Relaxed structures: P63/mmc Mg(10-11) on Fm-3m MgO(100)

4 cells of Mg(10-11) on 8 of MgO(100), with [11-2-3] along [011]; the film is strained by −2.0% and −3.6% in the plane and +2.0% along its normal. The learned potential PET-MAD placed the film on the substrate, for up to three pairs of terminations. DFT then relaxed up to 6 Å on each side of the interface, with the rest of the substrate held and the rest of the film rigid, and the same atoms of each slab alone.

The interface (Mg112O72), relaxed in r2SCAN+rVV10:
184
Lattice="-5.9181 0 0 -2.9591 -11.8363 0 0 0 43.2" pbc="T T F"
O -7.4 -10.357 6.922
O -4.441 -10.357 6.922
Mg -5.921 -8.878 6.938
Mg -2.962 -8.878 6.938
O -7.4 -7.398 6.922
O -4.441 -7.398 6.922
Mg -5.921 -5.918 6.938
Mg -2.962 -5.918 6.938
O -4.441 -4.439 6.922
O -1.482 -4.439 6.922
Mg -5.921 -2.959 6.938
Mg -2.962 -2.959 6.938
O -4.441 -1.48 6.922
O -1.482 -1.48 6.922
Mg -2.962 0 6.938
Mg -0.003 0 6.938
Mg -7.4 -10.357 9.026
Mg -4.441 -10.357 9.026
O -5.921 -8.878 9.045
O -2.962 -8.878 9.045
Mg -7.4 -7.398 9.026
Mg -4.441 -7.398 9.026
O -5.921 -5.919 9.045
O -2.962 -5.919 9.045
Mg -4.441 -4.439 9.026
Mg -1.482 -4.439 9.026
O -5.921 -2.96 9.045
O -2.962 -2.96 9.045
Mg -4.441 -1.48 9.026
Mg -1.482 -1.48 9.026
O -2.962 -0.001 9.045
O -0.003 -0.001 9.045
O -7.399 -10.357 11.138
O -4.44 -10.357 11.138
Mg -5.92 -8.878 11.12
Mg -2.961 -8.878 11.12
O -7.399 -7.398 11.138
O -4.44 -7.398 11.138
Mg -5.92 -5.919 11.12
Mg -2.961 -5.919 11.12
O -4.44 -4.439 11.138
O -1.481 -4.439 11.138
Mg -5.92 -2.959 11.12
Mg -2.961 -2.959 11.12
O -4.44 -1.48 11.138
O -1.481 -1.48 11.138
Mg -2.961 0 11.12
Mg -0.002 0 11.12
Mg -7.398 -10.357 13.221
Mg -4.439 -10.357 13.221
O -5.918 -8.877 13.221
O -2.959 -8.877 13.221
Mg -7.398 -7.398 13.221
Mg -4.439 -7.398 13.221
O -5.918 -5.918 13.221
O -2.959 -5.918 13.221
Mg -4.439 -4.439 13.221
Mg -1.48 -4.439 13.221
O -5.918 -2.959 13.221
O -2.959 -2.959 13.221
Mg -4.439 -1.48 13.221
Mg -1.48 -1.48 13.221
O -2.959 0 13.221
O 0 0 13.221
O -7.398 -10.357 15.313
O -4.439 -10.357 15.313
Mg -5.918 -8.877 15.313
Mg -2.959 -8.877 15.313
O -7.398 -7.398 15.313
O -4.439 -7.398 15.313
Mg -5.918 -5.918 15.313
Mg -2.959 -5.918 15.313
O -4.439 -4.439 15.313
O -1.48 -4.439 15.313
Mg -5.918 -2.959 15.313
Mg -2.959 -2.959 15.313
O -4.439 -1.48 15.313
O -1.48 -1.48 15.313
Mg -2.959 0 15.313
Mg 0 0 15.313
Mg -7.398 -10.357 17.405
Mg -4.439 -10.357 17.405
O -5.918 -8.877 17.405
O -2.959 -8.877 17.405
Mg -7.398 -7.398 17.405
Mg -4.439 -7.398 17.405
O -5.918 -5.918 17.405
O -2.959 -5.918 17.405
Mg -4.439 -4.439 17.405
Mg -1.48 -4.439 17.405
O -5.918 -2.959 17.405
O -2.959 -2.959 17.405
Mg -4.439 -1.48 17.405
Mg -1.48 -1.48 17.405
O -2.959 0 17.405
O 0 0 17.405
Mg -8.875 -11.835 19.511
Mg -5.915 -11.835 19.511
O -7.396 -10.358 19.522
O -4.438 -10.36 19.52
Mg -5.917 -8.881 19.509
Mg -2.961 -8.881 19.509
O -7.399 -7.41 19.502
O -4.44 -7.411 19.501
Mg -5.918 -5.925 19.496
Mg -2.961 -5.925 19.496
O -4.438 -4.437 19.492
O -1.479 -4.438 19.493
Mg -5.916 -2.952 19.498
Mg -2.958 -2.952 19.499
O -4.436 -1.467 19.506
O -1.477 -1.469 19.507
O -5.912 -11.834 21.645
Mg -7.396 -10.355 21.628
Mg -4.436 -10.356 21.632
O -5.913 -8.885 21.636
O -2.967 -8.885 21.633
Mg -7.403 -7.393 21.602
Mg -4.442 -7.395 21.605
O -5.916 -5.938 21.572
O -2.968 -5.936 21.572
Mg -4.438 -4.444 21.571
Mg -1.48 -4.441 21.565
O -5.911 -2.939 21.581
O -2.957 -2.939 21.582
Mg -4.431 -1.485 21.61
Mg -1.473 -1.485 21.614
O -5.911 0.001 21.644
O -4.44 -4.449 23.598
O -1.48 -4.439 23.583
Mg -5.947 -8.852 23.741
Mg -2.944 -8.851 23.739
O -7.414 -7.38 23.69
Mg -5.947 -5.88 23.679
Mg -2.951 -5.873 23.688
Mg -5.909 -3.019 23.679
Mg -2.949 -3.021 23.691
Mg -5.899 -0.014 23.744
Mg -2.948 -0.011 23.746
O -7.396 -10.353 23.785
O -4.43 -10.358 23.805
O -4.449 -7.386 23.802
O -4.419 -1.496 23.791
O -1.46 -1.5 23.773
Mg -4.527 -7.321 25.999
Mg -4.433 -10.405 26.096
Mg -4.35 -1.594 26.08
Mg -1.399 -1.641 26.074
Mg -7.366 -10.267 26.226
Mg -7.485 -7.151 26.375
Mg -5.875 -4.484 26.552
Mg -2.899 -4.333 26.713
Mg -3.187 -9.028 28.575
Mg -5.754 -0.199 28.553
Mg -5.742 -11.509 28.767
Mg -4.119 -6.139 28.772
Mg -4.778 -3.091 28.848
Mg -6.14 -8.473 28.868
Mg -1.82 -2.537 29.048
Mg -7.065 -5.513 29.118
Mg -7.625 -10.342 31.161
Mg -2.447 -7.383 31.161
Mg -3.187 -4.424 31.161
Mg -3.926 -1.465 31.161
Mg -4.67 -9.541 31.547
Mg -5.41 -6.582 31.547
Mg -6.15 -3.623 31.547
Mg -0.972 -0.664 31.547
Mg -6.026 -11.497 33.63
Mg -6.766 -8.538 33.63
Mg -1.588 -5.579 33.63
Mg -2.327 -2.62 33.63
Mg -3.084 -10.684 34.016
Mg -3.824 -7.725 34.016
Mg -4.564 -4.766 34.016
Mg -5.304 -1.806 34.016
Mg -5.166 -9.694 36.141
Mg -5.906 -6.735 36.141
Mg -6.646 -3.776 36.141
Mg -1.467 -0.817 36.141
Mg -7.39 -11.808 36.461
Mg -2.212 -8.849 36.461
Mg -2.951 -5.89 36.461
Mg -3.691 -2.931 36.461

The strained slab of P63/mmc Mg(10-11) alone (Mg40), relaxed in r2SCAN+rVV10:
40
Lattice="-5.9181 0 0 -2.9591 -11.8363 0 0 0 24" pbc="T T F"
Mg -4.149 -11.065 6.892
Mg -4.889 -8.106 6.892
Mg -5.629 -5.147 6.892
Mg -6.369 -2.188 6.892
Mg -7.113 -10.22 7.214
Mg -1.935 -7.26 7.214
Mg -2.675 -4.301 7.214
Mg -3.415 -1.342 7.214
Mg -3.278 -9.233 9.338
Mg -4.018 -6.274 9.338
Mg -4.758 -3.315 9.338
Mg -5.497 -0.356 9.338
Mg -5.511 -11.379 9.723
Mg -6.251 -8.42 9.723
Mg -6.99 -5.461 9.723
Mg -1.812 -2.502 9.723
Mg -7.61 -10.379 11.808
Mg -2.431 -7.42 11.808
Mg -3.171 -4.461 11.808
Mg -3.911 -1.501 11.808
Mg -4.655 -9.578 12.194
Mg -5.395 -6.619 12.194
Mg -6.135 -3.66 12.194
Mg -0.956 -0.701 12.194
Mg -6.011 -11.534 14.277
Mg -6.751 -8.575 14.277
Mg -1.572 -5.616 14.277
Mg -2.312 -2.657 14.277
Mg -3.069 -10.72 14.663
Mg -3.809 -7.761 14.663
Mg -4.549 -4.802 14.663
Mg -5.288 -1.843 14.663
Mg -5.151 -9.731 16.788
Mg -5.891 -6.772 16.788
Mg -6.63 -3.813 16.788
Mg -1.452 -0.854 16.788
Mg -8.115 -8.886 17.108
Mg -2.936 -5.927 17.108
Mg -3.676 -2.968 17.108
Mg -4.416 -0.009 17.108
